Relaxed surfaces of ZrNbGa4 (C2/m)

Miller indices refer to the conventional cell with roughly a = 7.8 Å, b = 8.1 Å, c = 6.6 Å, beta = 107.2°. A slab's termination, or an adsorbate's site, needn't be the most stable one. Unless it was free, the lattice is the bulk crystal's, which may come from another functional.

A (001) slab (16 Ga, 4 Nb and 4 Zr atoms), relaxed in RPBE:
24
Lattice="5.6835 0 0 -0.0869 5.6828 0 0 0 26.2654" pbc="T T F"
Ga 5.638 2.841 7.503
Ga 2.754 5.681 7.503
Zr 0.001 0.001 7.905
Nb 2.796 2.839 7.974
Ga 1.415 1.436 9.833
Ga 4.218 1.439 9.826
Ga 1.374 4.24 9.826
Ga 4.18 4.244 9.83
Nb 2.798 2.841 11.741
Zr 5.595 5.681 11.784
Ga 2.827 0.017 12.224
Ga -0.027 2.827 12.224
Ga 4.212 1.423 14.041
Ga 1.358 4.233 14.041
Nb 1.387 1.409 14.524
Zr 4.187 4.251 14.481
Ga 0.005 0.006 16.436
Ga 2.811 0.01 16.439
Ga -0.033 2.811 16.439
Ga 2.771 2.814 16.433
Nb 1.39 1.411 18.291
Zr 4.184 4.249 18.361
Ga 4.231 1.409 18.763
Ga 1.344 4.252 18.763

A (001) slab with CO added as an adsorbate (1 C, 16 Ga, 4 Nb, 1 O and 4 Zr atoms), relaxed in RPBE with the first 16 atoms held:
26
Lattice="5.6835 0 0 -0.0869 5.6828 0 0 0 26.2654" pbc="T T F"
Ga 5.638 2.841 6.253
Ga 2.754 5.681 6.253
Zr 0.001 0.001 6.655
Nb 2.796 2.839 6.724
Ga 1.415 1.436 8.583
Ga 4.218 1.439 8.576
Ga 1.374 4.24 8.576
Ga 4.18 4.244 8.58
Nb 2.798 2.841 10.491
Zr 5.595 5.681 10.534
Ga 2.827 0.017 10.974
Ga -0.027 2.827 10.974
Ga 4.212 1.423 12.791
Ga 1.358 4.233 12.791
Zr 4.187 4.251 13.231
Nb 1.387 1.409 13.274
Ga 0.013 0.015 15.197
Ga 2.801 0.02 15.2
Ga -0.023 2.802 15.2
Ga 2.764 2.807 15.196
Zr 4.186 4.251 17.088
Nb 1.39 1.412 17.174
Ga 4.232 1.411 17.504
Ga 1.344 4.253 17.504
C 1.393 1.424 19.282
O 1.395 1.432 20.446

A (001) slab with CO added as an adsorbate (1 C, 16 Ga, 4 Nb, 1 O and 4 Zr atoms), relaxed in RPBE with the first 16 atoms held:
26
Lattice="5.6835 0 0 -0.0869 5.6828 0 0 0 26.2654" pbc="T T F"
Ga 5.638 2.841 6.253
Ga 2.754 5.681 6.253
Zr 0.001 0.001 6.655
Nb 2.796 2.839 6.724
Ga 1.415 1.436 8.583
Ga 4.218 1.439 8.576
Ga 1.374 4.24 8.576
Ga 4.18 4.244 8.58
Nb 2.798 2.841 10.491
Zr 5.595 5.681 10.534
Ga 2.827 0.017 10.974
Ga -0.027 2.827 10.974
Ga 4.212 1.423 12.791
Ga 1.358 4.233 12.791
Zr 4.187 4.251 13.231
Nb 1.387 1.409 13.274
Ga 2.783 2.824 15.134
Ga 0.006 0.007 15.198
Ga 2.827 0.033 15.231
Ga -0.01 2.827 15.231
Nb 1.579 1.602 17.219
Zr 4.075 4.139 17.226
Ga 4.416 1.267 17.47
Ga 1.197 4.434 17.471
C 2.575 2.614 18.711
O 3.294 3.344 19.401
